Relaxed structures from a DFT study of Cr on Hf's site in HfO2 (P21/c)

They can include metastable forms and reference structures, such as a clean host or a free molecule. Learned potentials proposed many of the starting structures, and made any amorphous part.

A periodic cell (CrHf47O96, charge +2, net moment 2 μB), relaxed in HSE06:
144
Lattice="-4.2489 10.3633 -5.2169 4.2489 10.3633 5.2169 11.0918 -5.1816 -5.2374" pbc="T T T"
Cr 7.904 5.297 -8.643
O 6.258 6.455 -8.03
O 6.746 3.91 -7.743
O 6.624 9.019 -7.717
O 8.462 5.966 -7.076
O 8.482 0.859 -7.024
O 3.391 6.077 -7.046
O 8.489 11.21 -7.048
Hf 5.096 4.979 -6.775
Hf 5.077 10.163 -6.743
Hf 7.317 2.38 -6.303
Hf 2.201 7.569 -6.32
Hf 7.278 7.582 -6.318
O 9.028 8.603 -6.053
O 9.053 -1.752 -6.034
O 3.91 3.484 -6.024
O 9.042 3.463 -6.02
O -1.22 8.684 -5.976
O 3.911 8.653 -6.025
O 10.604 -3.746 -5.575
O 5.737 6.452 -5.368
O 10.87 11.657 -5.35
O 10.856 1.237 -5.342
O 5.741 1.26 -5.34
O 10.851 6.42 -5.345
O 0.609 6.466 -5.329
O 0.589 11.638 -5.321
O 5.74 11.621 -5.338
O 6.224 3.928 -5.129
O 1.103 9.117 -5.112
O 6.234 9.098 -5.123
O 8.062 6.866 -4.473
O 8.05 1.72 -4.426
O 2.937 6.892 -4.428
O -2.651 11.665 -4.403
O 2.911 12.095 -4.417
O 8.073 12.09 -4.437
Hf 4.652 2.802 -4.152
Hf -0.445 7.949 -4.156
Hf 9.803 13.228 -4.153
Hf 9.74 -2.365 -4.097
Hf 9.768 2.792 -4.128
Hf 4.654 7.987 -4.14
Hf 9.756 7.986 -4.147
Hf -0.338 13.221 -4.104
Hf 4.651 13.176 -4.138
Hf 6.861 0.219 -3.708
Hf 11.99 0.192 -3.711
Hf 1.771 5.397 -3.711
Hf 6.878 5.39 -3.708
Hf 11.984 5.392 -3.703
Hf 1.763 10.575 -3.708
Hf 6.887 10.597 -3.71
Hf 11.979 10.586 -3.703
Hf 6.871 15.761 -3.705
O 8.582 -0.855 -3.421
O 3.449 4.264 -3.376
O 8.589 4.297 -3.416
O 3.464 9.49 -3.423
O 8.592 9.487 -3.43
O 3.476 14.686 -3.41
O 8.59 14.665 -3.41
O -1.763 9.462 -3.337
O 5.3 1.335 -2.726
O 10.433 1.32 -2.732
O 0.204 6.5 -2.724
O 5.292 6.495 -2.737
O 10.42 6.52 -2.735
O 0.127 11.687 -2.736
O 5.301 11.699 -2.737
O 10.435 11.748 -2.729
O 5.312 16.883 -2.724
O 5.783 -1.326 -2.506
O 0.671 3.841 -2.514
O 5.779 3.845 -2.498
O 10.903 3.841 -2.509
O 0.616 9.017 -2.517
O 5.778 9.026 -2.514
O 10.906 9.041 -2.511
O 0.695 14.21 -2.509
O 5.783 14.218 -2.507
O 2.492 0.902 -1.804
O 7.612 0.879 -1.815
O 2.499 6.02 -1.806
O 12.724 6.039 -1.833
O 7.624 6.068 -1.836
O 2.461 11.215 -1.81
O 7.622 11.247 -1.833
O 2.511 16.462 -1.81
Hf 4.211 -0.203 -1.533
Hf -0.902 4.971 -1.521
Hf 4.212 4.954 -1.528
Hf 9.334 4.964 -1.535
Hf -0.826 10.111 -1.461
Hf 4.216 10.147 -1.536
Hf 9.335 10.157 -1.54
Hf -0.892 15.33 -1.516
Hf 4.225 15.339 -1.535
Hf 1.293 2.414 -1.184
Hf 6.451 2.371 -1.105
Hf 11.562 2.364 -1.092
Hf 1.336 7.527 -1.082
Hf 6.448 7.564 -1.108
Hf 11.544 7.553 -1.099
Hf 1.33 12.738 -1.076
Hf 6.447 12.744 -1.105
Hf 1.336 17.943 -1.074
O 13.299 3.432 -0.835
O 8.147 3.47 -0.804
O 3.038 8.627 -0.82
O 8.157 8.665 -0.808
O 3.03 13.834 -0.817
O 3.006 3.4 -0.704
O 4.885 6.434 -0.129
O 9.985 6.439 -0.125
O 4.87 11.629 -0.139
O 0.263 3.889 0.128
O 5.351 3.937 0.124
O 10.471 3.921 0.098
O 0.263 9.085 0.118
O 5.345 9.11 0.099
O 10.475 9.109 0.095
O 0.224 14.3 0.108
O 5.346 14.307 0.095
O 0.221 19.677 0.177
O 2.092 6.847 0.785
O 7.192 6.917 0.783
O 12.281 6.914 0.799
O 2.062 12.086 0.797
O 7.187 12.073 0.779
O 2.065 17.288 0.82
Hf 3.794 7.967 1.065
Hf 8.91 7.998 1.074
Hf 3.776 13.174 1.054
Hf 6.036 5.44 1.522
Hf 6.011 10.577 1.498
O 2.574 4.186 1.84
O 2.602 9.463 1.789
O 7.714 9.486 1.819
O 2.614 14.686 1.802
O 4.433 6.493 2.488
O 4.445 11.696 2.452
O 4.92 9.009 2.716
Hf 3.336 10.094 3.652

A periodic cell (CrHf47O96, charge -2, net moment 4 μB), relaxed in HSE06:
144
Lattice="-4.2489 10.3633 -5.2169 4.2489 10.3633 5.2169 11.0918 -5.1816 -5.2374" pbc="T T T"
O 6.006 6.609 -7.834
O 6.541 3.734 -7.687
O 6.69 9.06 -7.736
O 8.472 0.853 -7.041
O 3.324 6.018 -7.016
O 8.482 11.251 -7.043
O 8.479 6.073 -6.918
Hf 5.136 4.985 -6.793
Hf 5.095 10.134 -6.761
Hf 7.287 2.371 -6.334
Hf 2.195 7.543 -6.31
Hf 7.292 7.518 -6.346
O 9.023 3.426 -6.051
O 9.024 -1.73 -6.038
O 3.908 3.466 -6.021
O -1.199 8.627 -6.044
O 3.909 8.633 -6.032
O 9.019 8.661 -6.033
O 10.836 -3.921 -5.368
O 5.733 1.254 -5.345
O 10.85 1.255 -5.349
O 0.631 6.425 -5.337
O 5.731 6.424 -5.288
O 10.86 6.442 -5.342
O 0.627 11.619 -5.339
O 5.731 11.623 -5.347
O 10.847 11.59 -5.349
O 6.232 3.925 -5.101
O 1.107 9.109 -5.119
O 6.203 9.12 -5.116
O 8.044 1.718 -4.413
O 2.926 6.917 -4.409
O 8.018 6.94 -4.378
O 2.928 12.085 -4.421
O 8.042 12.082 -4.427
O -2.165 12.204 -4.406
Hf 4.657 2.821 -4.151
Hf 9.762 2.808 -4.157
Hf 9.755 7.979 -4.156
Hf 9.807 -2.431 -4.115
Hf -0.469 8.004 -4.128
Hf 4.659 7.987 -4.144
Cr -3.161 10.523 -4.119
Hf -0.468 13.179 -4.138
Hf 4.648 13.164 -4.144
Hf 9.777 13.188 -4.128
Hf 6.89 0.208 -3.703
Hf 11.986 0.22 -3.716
Hf 1.754 5.403 -3.693
Hf 6.869 5.404 -3.704
Hf 11.977 5.393 -3.722
Hf 1.747 10.571 -3.691
Hf 6.877 10.58 -3.712
Hf 11.986 10.568 -3.72
Hf 6.87 15.762 -3.698
O 8.602 -0.886 -3.423
O 3.483 4.33 -3.424
O 8.596 4.324 -3.435
O -1.581 9.512 -3.444
O 3.485 9.504 -3.424
O 8.59 9.496 -3.424
O 3.477 14.676 -3.427
O 8.559 14.675 -3.435
O 10.413 11.636 -2.755
O 5.314 1.334 -2.733
O 10.415 1.34 -2.74
O 0.185 6.518 -2.72
O 5.303 6.526 -2.71
O 10.412 6.503 -2.738
O 0.205 11.713 -2.721
O 5.311 11.696 -2.736
O 5.285 16.881 -2.734
O 5.789 -1.342 -2.508
O 5.784 3.849 -2.504
O 10.895 3.847 -2.512
O 0.677 3.852 -2.494
O 0.705 9.027 -2.506
O 5.79 9.028 -2.504
O 10.898 9.005 -2.515
O 0.679 14.221 -2.487
O 5.773 14.202 -2.503
O 2.51 0.868 -1.806
O 7.615 0.857 -1.809
O 7.604 6.035 -1.793
O 2.499 6.063 -1.806
O 12.724 6.051 -1.829
O 2.513 11.24 -1.813
O 7.614 11.227 -1.81
O 2.499 16.397 -1.805
Hf -0.988 10.171 -1.568
Hf 4.223 -0.221 -1.53
Hf -0.9 4.953 -1.514
Hf 4.224 4.979 -1.531
Hf 9.334 4.966 -1.537
Hf 9.341 10.144 -1.544
Hf 4.225 10.153 -1.536
Hf -0.901 15.326 -1.517
Hf 4.216 15.326 -1.527
Hf 1.341 2.379 -1.059
Hf 6.437 2.371 -1.096
Hf 11.552 2.378 -1.096
Hf 1.312 7.576 -1.091
Hf 6.439 7.558 -1.089
Hf 11.567 7.552 -1.096
Hf 1.319 12.731 -1.084
Hf 6.459 12.749 -1.09
Hf 1.31 17.921 -1.084
O 8.161 3.448 -0.826
O 3.067 3.476 -0.834
O 13.228 3.489 -0.811
O 8.16 8.634 -0.818
O 3.049 8.65 -0.811
O 3.049 13.817 -0.805
O 4.869 6.445 -0.109
O 9.979 6.441 -0.128
O 4.882 11.619 -0.122
O 0.244 3.933 0.112
O 5.373 3.938 0.1
O 10.451 3.93 0.102
O 0.232 9.105 0.115
O 5.359 9.112 0.101
O 10.468 9.109 0.098
O 0.252 14.274 0.117
O 5.356 14.284 0.114
O 0.195 19.375 0.051
O 2.063 6.924 0.802
O 7.176 6.912 0.805
O 12.283 6.906 0.795
O 2.082 12.07 0.799
O 7.185 12.092 0.804
O 2.069 17.256 0.8
Hf 3.784 7.995 1.08
Hf 8.904 7.988 1.074
Hf 3.794 13.164 1.087
Hf 6.003 5.398 1.526
Hf 6.008 10.583 1.52
O 2.646 4.37 1.787
O 2.61 9.492 1.807
O 7.734 9.501 1.79
O 2.617 14.662 1.807
O 4.445 6.534 2.497
O 4.449 11.697 2.487
O 4.93 9.039 2.701
Hf 3.357 10.141 3.706

A periodic cell (CrHf47O96, charge +1, net moment 1 μB), relaxed in HSE06:
144
Lattice="-4.2489 10.3633 -5.2169 4.2489 10.3633 5.2169 11.0918 -5.1816 -5.2374" pbc="T T T"
Cr 7.946 5.353 -8.724
O 6.306 6.418 -8.059
O 6.688 3.85 -7.689
O 6.641 8.991 -7.743
O 8.49 0.904 -7.063
O 8.45 5.936 -7.069
O 3.401 6.09 -7.063
O 8.495 11.224 -7.046
Hf 5.107 4.96 -6.772
Hf 5.09 10.14 -6.767
Hf 7.304 2.376 -6.305
Hf 2.204 7.563 -6.322
Hf 7.286 7.557 -6.34
O 9.025 8.597 -6.064
O 8.966 -1.648 -6.017
O 3.904 3.487 -6.012
O 9.032 3.462 -6.001
O -1.218 8.68 -5.978
O 3.902 8.659 -6.013
O 10.713 -3.714 -5.585
O 10.845 6.421 -5.351
O 5.737 6.45 -5.382
O 5.757 11.625 -5.352
O 10.869 11.664 -5.35
O 5.74 1.254 -5.342
O 10.851 1.255 -5.349
O 0.611 6.461 -5.336
O 0.594 11.629 -5.325
O 6.213 3.924 -5.096
O 1.101 9.111 -5.108
O 6.235 9.094 -5.136
O 8.058 6.858 -4.478
O 8.056 1.705 -4.421
O 2.943 6.878 -4.433
O 2.92 12.08 -4.424
O 8.082 12.095 -4.433
O -2.422 11.728 -4.319
Hf 9.792 -2.42 -4.188
Hf -0.451 7.948 -4.156
Hf 9.75 7.98 -4.151
Hf 4.652 2.794 -4.142
Hf 9.766 2.79 -4.125
Hf 4.655 7.986 -4.146
Hf -0.381 13.202 -4.114
Hf 4.653 13.173 -4.148
Hf 9.821 13.24 -4.122
Hf 6.886 0.195 -3.707
Hf 11.981 0.199 -3.718
Hf 1.765 5.392 -3.709
Hf 6.873 5.389 -3.703
Hf 11.991 5.394 -3.697
Hf 1.757 10.572 -3.709
Hf 6.886 10.599 -3.726
Hf 11.971 10.588 -3.712
Hf 6.877 15.767 -3.709
O 8.591 -0.895 -3.416
O 3.438 4.253 -3.369
O 8.583 4.292 -3.406
O 3.454 9.475 -3.415
O 8.578 9.476 -3.435
O 3.469 14.679 -3.418
O 8.575 14.656 -3.399
O -1.769 9.438 -3.332
O 5.3 11.694 -2.752
O 5.31 1.324 -2.727
O 10.441 1.316 -2.736
O 0.206 6.503 -2.732
O 5.291 6.493 -2.742
O 10.404 6.518 -2.744
O 0.129 11.679 -2.736
O 10.42 11.71 -2.734
O 5.31 16.877 -2.729
O 5.78 -1.335 -2.504
O 0.645 3.84 -2.528
O 5.769 3.839 -2.484
O 10.907 3.843 -2.504
O 0.613 9.017 -2.513
O 5.773 9.025 -2.514
O 10.891 9.038 -2.52
O 0.678 14.205 -2.513
O 5.779 14.214 -2.512
O 2.486 0.896 -1.804
O 7.624 0.87 -1.818
O 2.495 6.026 -1.807
O 7.62 6.066 -1.832
O 12.708 6.062 -1.842
O 2.467 11.221 -1.819
O 7.619 11.248 -1.843
O 2.507 16.462 -1.823
Hf 4.206 -0.204 -1.536
Hf 4.194 4.933 -1.513
Hf -0.923 4.975 -1.525
Hf 9.337 4.967 -1.535
Hf -0.844 10.103 -1.459
Hf 4.213 10.144 -1.538
Hf 9.327 10.153 -1.543
Hf -0.895 15.33 -1.518
Hf 4.219 15.338 -1.545
Hf 1.237 2.393 -1.191
Hf 6.452 2.36 -1.105
Hf 11.595 2.382 -1.082
Hf 1.332 7.532 -1.082
Hf 6.432 7.553 -1.106
Hf 11.545 7.569 -1.103
Hf 1.319 12.734 -1.086
Hf 6.446 12.742 -1.112
Hf 1.334 17.944 -1.076
O 8.146 3.469 -0.806
O 13.331 3.48 -0.8
O 3.03 8.64 -0.803
O 8.138 8.664 -0.808
O 3.021 13.839 -0.827
O 2.991 3.406 -0.702
O 4.873 11.628 -0.162
O 4.874 6.424 -0.127
O 9.981 6.444 -0.125
O 0.263 3.932 0.099
O 5.339 3.918 0.129
O 10.472 3.927 0.097
O 0.259 9.088 0.123
O 5.335 9.103 0.113
O 10.453 9.105 0.098
O 0.216 14.3 0.102
O 5.342 14.305 0.088
O 0.279 19.685 0.268
O 2.083 6.864 0.794
O 7.185 6.906 0.779
O 12.307 6.885 0.766
O 2.057 12.087 0.782
O 7.189 12.063 0.77
O 2.079 17.264 0.796
Hf 3.77 13.179 1.042
Hf 3.774 7.996 1.097
Hf 8.9 7.993 1.071
Hf 6.018 5.43 1.515
Hf 6.01 10.575 1.496
O 2.572 4.208 1.838
O 2.611 9.494 1.814
O 7.709 9.476 1.822
O 2.595 14.674 1.799
O 4.456 11.694 2.402
O 4.431 6.504 2.49
O 4.912 9.036 2.76
Hf 3.363 10.205 3.722

A periodic cell (CrHf47O96, net moment 2 μB), relaxed in HSE06:
144
Lattice="-4.2489 10.3633 -5.2169 4.2489 10.3633 5.2169 11.0918 -5.1816 -5.2374" pbc="T T T"
Cr 7.929 5.395 -8.721
O 6.301 6.433 -8.023
O 6.72 3.876 -7.728
O 6.641 9.001 -7.732
O 8.492 0.894 -7.053
O 3.403 6.081 -7.054
O 8.537 6.069 -7.07
O 8.486 11.235 -7.046
Hf 5.122 4.967 -6.781
Hf 5.084 10.141 -6.761
Hf 7.312 2.383 -6.321
Hf 2.2 7.555 -6.311
Hf 7.31 7.56 -6.339
O 8.98 -1.67 -6.018
O 3.915 3.484 -6.023
O 9.029 3.476 -6.016
O 9.02 8.646 -6.029
O -1.205 8.658 -5.998
O 3.9 8.654 -6.013
O 10.719 -3.783 -5.516
O 10.848 1.26 -5.351
O 5.746 6.452 -5.375
O 5.745 1.26 -5.345
O 10.855 6.435 -5.343
O 0.609 6.454 -5.328
O 0.603 11.613 -5.325
O 5.746 11.626 -5.346
O 10.861 11.642 -5.349
O 6.222 3.93 -5.113
O 1.103 9.104 -5.103
O 6.226 9.106 -5.125
O 8.061 6.874 -4.459
O 8.056 1.713 -4.431
O 2.942 6.877 -4.427
O 2.931 12.074 -4.425
O 8.078 12.091 -4.435
O -2.307 11.918 -4.34
Hf 9.799 -2.425 -4.172
Hf 9.828 13.238 -4.154
Hf 4.657 2.801 -4.146
Hf 9.765 2.8 -4.135
Hf -0.466 7.966 -4.146
Hf 4.659 7.986 -4.144
Hf 9.76 7.991 -4.144
Hf -0.489 13.147 -4.106
Hf 4.65 13.173 -4.142
Hf 6.889 0.202 -3.705
Hf 11.976 0.21 -3.714
Hf 1.761 5.388 -3.694
Hf 6.873 5.397 -3.705
Hf 11.993 5.398 -3.696
Hf 1.761 10.575 -3.704
Hf 6.888 10.599 -3.721
Hf 11.98 10.589 -3.708
Hf 6.879 15.763 -3.702
O 8.592 -0.891 -3.416
O 3.453 4.269 -3.381
O 8.581 4.297 -3.411
O -1.751 9.484 -3.363
O 3.463 9.475 -3.412
O 8.584 9.484 -3.42
O 3.461 14.669 -3.409
O 8.588 14.662 -3.408
O 5.309 1.328 -2.729
O 10.425 1.324 -2.737
O 0.2 6.508 -2.728
O 5.298 6.5 -2.738
O 10.406 6.521 -2.737
O 0.178 11.674 -2.724
O 5.307 11.697 -2.743
O 10.425 11.723 -2.735
O 5.31 16.874 -2.723
O 5.785 -1.34 -2.5
O 0.655 3.826 -2.497
O 5.776 3.843 -2.49
O 10.896 3.845 -2.506
O 0.619 9.02 -2.511
O 5.782 9.024 -2.513
O 10.896 9.041 -2.51
O 0.654 14.195 -2.499
O 5.778 14.217 -2.505
O 2.501 0.875 -1.819
O 7.619 0.874 -1.816
O 2.495 6.032 -1.801
O 7.621 6.064 -1.829
O 12.709 6.056 -1.833
O 2.492 11.227 -1.814
O 7.619 11.246 -1.83
O 2.491 16.438 -1.812
Hf 4.216 -0.214 -1.534
Hf 4.195 4.927 -1.505
Hf -0.905 4.96 -1.517
Hf 9.333 4.966 -1.533
Hf -0.859 10.137 -1.48
Hf 4.222 10.144 -1.537
Hf 9.33 10.154 -1.535
Hf -0.894 15.336 -1.514
Hf 4.205 15.34 -1.534
Hf 1.266 2.334 -1.107
Hf 6.435 2.368 -1.09
Hf 11.576 2.379 -1.085
Hf 1.326 7.542 -1.084
Hf 6.433 7.55 -1.1
Hf 11.552 7.562 -1.096
Hf 1.328 12.737 -1.083
Hf 6.45 12.747 -1.104
Hf 1.312 17.963 -1.075
O 8.14 3.473 -0.801
O 13.281 3.483 -0.811
O 3.033 8.641 -0.809
O 8.144 8.654 -0.808
O 3.035 13.831 -0.81
O 2.996 3.421 -0.736
O 4.871 6.422 -0.124
O 9.982 6.439 -0.12
O 4.881 11.626 -0.145
O 0.246 3.933 0.115
O 5.317 3.901 0.132
O 10.463 3.927 0.104
O 0.253 9.099 0.122
O 5.344 9.103 0.099
O 10.453 9.107 0.104
O 0.234 14.295 0.116
O 5.349 14.299 0.103
O 0.258 19.568 0.124
O 2.073 6.879 0.793
O 7.18 6.891 0.786
O 12.299 6.893 0.782
O 2.07 12.084 0.796
O 7.196 12.072 0.774
O 2.07 17.272 0.805
Hf 3.779 7.993 1.086
Hf 8.897 7.985 1.074
Hf 3.786 13.172 1.072
Hf 5.997 5.402 1.522
Hf 6.014 10.575 1.499
O 2.578 4.261 1.833
O 2.607 9.486 1.809
O 7.72 9.478 1.808
O 2.605 14.674 1.805
O 4.459 11.681 2.437
O 4.426 6.511 2.491
O 4.924 9.029 2.709
Hf 3.371 10.175 3.715

A periodic cell (CrHf47O96, charge -1, net moment 3 μB), relaxed in HSE06:
144
Lattice="-4.2489 10.3633 -5.2169 4.2489 10.3633 5.2169 11.0918 -5.1816 -5.2374" pbc="T T T"
Cr 7.84 5.31 -8.713
O 6.205 6.483 -7.982
O 6.707 3.862 -7.732
O 6.656 9.022 -7.733
O 8.491 0.888 -7.054
O 8.499 6.038 -7.043
O 3.379 6.062 -7.042
O 8.483 11.237 -7.041
Hf 5.118 4.982 -6.783
Hf 5.086 10.14 -6.763
Hf 7.309 7.543 -6.355
Hf 7.314 2.378 -6.323
Hf 2.193 7.552 -6.308
O 8.979 -1.671 -6.026
O 3.92 3.474 -6.034
O 9.03 3.463 -6.022
O -1.191 8.637 -6.026
O 3.905 8.646 -6.022
O 9.026 8.637 -6.048
O 10.71 -3.792 -5.5
O 10.851 1.264 -5.351
O 5.742 6.447 -5.356
O 10.857 6.441 -5.352
O 10.856 11.638 -5.352
O 5.746 1.259 -5.349
O 0.627 6.434 -5.337
O 0.62 11.61 -5.335
O 5.745 11.627 -5.348
O 6.225 3.932 -5.12
O 1.112 9.103 -5.107
O 6.223 9.11 -5.126
O 8.054 1.714 -4.429
O 2.94 6.891 -4.42
O 8.05 6.894 -4.448
O -2.252 12.005 -4.39
O 2.939 12.077 -4.427
O 8.069 12.094 -4.435
Hf 9.804 -2.424 -4.163
Hf 4.659 2.808 -4.151
Hf 9.762 7.988 -4.156
Hf 9.817 13.227 -4.16
Hf 9.769 2.806 -4.145
Hf -0.47 7.998 -4.131
Hf 4.66 7.989 -4.146
Hf -0.545 13.115 -4.13
Hf 4.651 13.174 -4.145
Hf 6.889 0.204 -3.704
Hf 11.98 0.215 -3.716
Hf 1.756 5.39 -3.693
Hf 6.873 5.401 -3.71
Hf 11.99 5.401 -3.71
Hf 1.76 10.578 -3.702
Hf 6.886 10.595 -3.724
Hf 11.986 10.59 -3.713
Hf 6.877 15.766 -3.705
O 8.594 -0.885 -3.417
O 3.468 4.291 -3.403
O 8.585 4.306 -3.421
O -1.625 9.481 -3.389
O 3.479 9.49 -3.42
O 8.591 9.492 -3.431
O 3.464 14.67 -3.416
O 8.588 14.669 -3.417
O 5.311 1.333 -2.734
O 10.423 1.332 -2.738
O 0.198 6.516 -2.725
O 5.303 6.51 -2.734
O 10.405 6.52 -2.745
O 0.198 11.685 -2.721
O 5.313 11.701 -2.744
O 10.424 11.716 -2.74
O 5.305 16.877 -2.731
O 5.787 -1.34 -2.503
O 0.659 3.832 -2.494
O 5.784 3.846 -2.502
O 10.897 3.847 -2.511
O 0.69 9.025 -2.495
O 5.79 9.027 -2.512
O 10.895 9.037 -2.514
O 0.659 14.204 -2.493
O 5.779 14.216 -2.506
O 2.51 0.868 -1.832
O 7.618 0.872 -1.815
O 2.5 6.04 -1.803
O 7.618 6.058 -1.827
O 12.704 6.053 -1.834
O 2.51 11.24 -1.816
O 7.619 11.239 -1.829
O 2.489 16.425 -1.813
Hf 4.218 -0.218 -1.533
Hf 4.207 4.937 -1.513
Hf -0.895 4.956 -1.518
Hf 9.335 4.968 -1.539
Hf -0.878 10.135 -1.524
Hf 4.226 10.148 -1.538
Hf 9.334 10.152 -1.54
Hf -0.891 15.333 -1.522
Hf 4.206 15.338 -1.532
Hf 1.295 2.318 -1.058
Hf 6.431 2.375 -1.089
Hf 11.572 2.38 -1.092
Hf 1.331 7.551 -1.087
Hf 6.434 7.55 -1.097
Hf 11.556 7.565 -1.099
Hf 1.326 12.74 -1.091
Hf 6.452 12.749 -1.104
Hf 1.318 17.956 -1.078
O 3.015 3.442 -0.779
O 8.149 3.47 -0.81
O 13.274 3.483 -0.818
O 3.048 8.643 -0.81
O 8.15 8.647 -0.818
O 3.042 13.83 -0.806
O 4.869 6.427 -0.122
O 9.98 6.439 -0.128
O 4.885 11.623 -0.141
O 0.238 3.945 0.115
O 5.33 3.905 0.113
O 10.465 3.93 0.101
O 0.249 9.104 0.116
O 5.354 9.103 0.099
O 10.452 9.109 0.102
O 0.237 14.297 0.115
O 5.356 14.288 0.107
O 0.247 19.547 0.118
O 2.071 6.899 0.801
O 7.178 6.89 0.787
O 12.286 6.905 0.786
O 2.073 12.085 0.797
O 7.199 12.077 0.774
O 2.071 17.269 0.798
Hf 3.783 7.997 1.087
Hf 8.896 7.983 1.071
Hf 3.793 13.171 1.082
Hf 5.986 5.386 1.518
Hf 6.016 10.58 1.501
O 2.6 4.304 1.814
O 2.61 9.494 1.804
O 7.728 9.484 1.795
O 2.608 14.672 1.804
O 4.459 11.678 2.447
O 4.431 6.519 2.491
O 4.926 9.032 2.709
Hf 3.37 10.179 3.714

A periodic cell (CrHf47O96, charge -1, net moment 3 μB), relaxed in HSE06:
144
Lattice="-4.2489 10.3633 -5.2169 4.2489 10.3633 5.2169 11.0918 -5.1816 -5.2374" pbc="T T T"
Cr 7.839 5.309 -8.714
O 6.204 6.482 -7.983
O 6.705 3.861 -7.733
O 6.655 9.021 -7.734
O 8.489 0.887 -7.055
O 8.498 6.038 -7.045
O 3.378 6.061 -7.043
O 8.482 11.237 -7.042
Hf 5.117 4.982 -6.785
Hf 5.085 10.139 -6.764
Hf 7.308 7.542 -6.356
Hf 7.313 2.378 -6.324
Hf 2.192 7.551 -6.309
O 8.977 -1.672 -6.027
O 3.919 3.474 -6.036
O 9.028 3.462 -6.023
O -1.192 8.636 -6.027
O 3.904 8.645 -6.023
O 9.025 8.637 -6.049
O 10.709 -3.793 -5.502
O 10.85 1.263 -5.353
O 5.74 6.447 -5.357
O 10.855 6.441 -5.353
O 10.855 11.638 -5.353
O 5.745 1.258 -5.35
O 0.626 6.433 -5.338
O 0.619 11.609 -5.336
O 5.744 11.626 -5.349
O 6.224 3.931 -5.121
O 1.11 9.103 -5.108
O 6.222 9.109 -5.127
O 8.053 1.714 -4.43
O 2.939 6.89 -4.421
O 8.049 6.893 -4.449
O -2.253 12.004 -4.392
O 2.937 12.077 -4.428
O 8.068 12.093 -4.436
Hf 9.803 -2.424 -4.164
Hf 4.658 2.807 -4.153
Hf 9.76 7.987 -4.157
Hf 9.815 13.227 -4.161
Hf 9.767 2.805 -4.146
Hf -0.471 7.997 -4.132
Hf 4.659 7.988 -4.147
Hf -0.547 13.114 -4.131
Hf 4.65 13.173 -4.146
Hf 6.887 0.204 -3.705
Hf 11.978 0.215 -3.717
Hf 1.755 5.389 -3.695
Hf 6.872 5.401 -3.711
Hf 11.989 5.4 -3.711
Hf 1.759 10.577 -3.703
Hf 6.885 10.594 -3.725
Hf 11.985 10.589 -3.714
Hf 6.876 15.765 -3.706
O 8.592 -0.886 -3.418
O 3.467 4.29 -3.404
O 8.584 4.305 -3.422
O -1.626 9.48 -3.39
O 3.478 9.49 -3.421
O 8.59 9.492 -3.432
O 3.463 14.67 -3.418
O 8.587 14.669 -3.418
O 5.31 1.332 -2.735
O 10.421 1.331 -2.739
O 0.197 6.515 -2.726
O 5.302 6.509 -2.735
O 10.404 6.52 -2.746
O 0.196 11.684 -2.722
O 5.312 11.7 -2.745
O 10.422 11.716 -2.741
O 5.304 16.876 -2.732
O 5.786 -1.341 -2.504
O 0.658 3.831 -2.496
O 5.783 3.845 -2.503
O 10.895 3.847 -2.512
O 0.688 9.024 -2.497
O 5.789 9.026 -2.513
O 10.893 9.036 -2.515
O 0.658 14.204 -2.494
O 5.777 14.216 -2.508
O 2.509 0.867 -1.833
O 7.617 0.872 -1.816
O 2.499 6.039 -1.804
O 7.617 6.058 -1.828
O 12.703 6.053 -1.835
O 2.509 11.239 -1.817
O 7.618 11.238 -1.83
O 2.488 16.425 -1.814
Hf 4.217 -0.218 -1.534
Hf 4.205 4.937 -1.514
Hf -0.896 4.956 -1.519
Hf 9.334 4.967 -1.54
Hf -0.88 10.134 -1.525
Hf 4.225 10.147 -1.539
Hf 9.332 10.152 -1.541
Hf -0.892 15.333 -1.523
Hf 4.205 15.337 -1.533
Hf 1.293 2.317 -1.06
Hf 6.43 2.374 -1.09
Hf 11.57 2.379 -1.093
Hf 6.433 7.549 -1.098
Hf 1.329 7.55 -1.088
Hf 11.555 7.564 -1.1
Hf 1.325 12.74 -1.092
Hf 6.451 12.748 -1.106
Hf 1.317 17.956 -1.079
O 3.014 3.442 -0.78
O 8.148 3.469 -0.811
O 13.273 3.482 -0.819
O 3.047 8.643 -0.811
O 8.149 8.646 -0.819
O 3.041 13.83 -0.807
O 4.868 6.427 -0.123
O 9.979 6.438 -0.129
O 4.884 11.623 -0.142
O 0.237 3.945 0.114
O 5.328 3.904 0.112
O 10.464 3.929 0.1
O 0.248 9.104 0.115
O 5.352 9.103 0.098
O 10.451 9.109 0.1
O 0.236 14.297 0.114
O 5.355 14.287 0.105
O 0.246 19.546 0.117
O 2.07 6.899 0.8
O 7.177 6.889 0.786
O 12.284 6.905 0.785
O 2.072 12.084 0.795
O 7.197 12.076 0.773
O 2.069 17.268 0.797
Hf 3.782 7.997 1.086
Hf 8.894 7.982 1.07
Hf 3.792 13.17 1.081
Hf 5.985 5.385 1.517
Hf 6.015 10.579 1.5
O 2.598 4.303 1.813
O 2.609 9.494 1.803
O 7.727 9.483 1.794
O 2.606 14.672 1.802
O 4.458 11.677 2.445
O 4.43 6.518 2.49
O 4.925 9.031 2.708
Hf 3.369 10.179 3.713
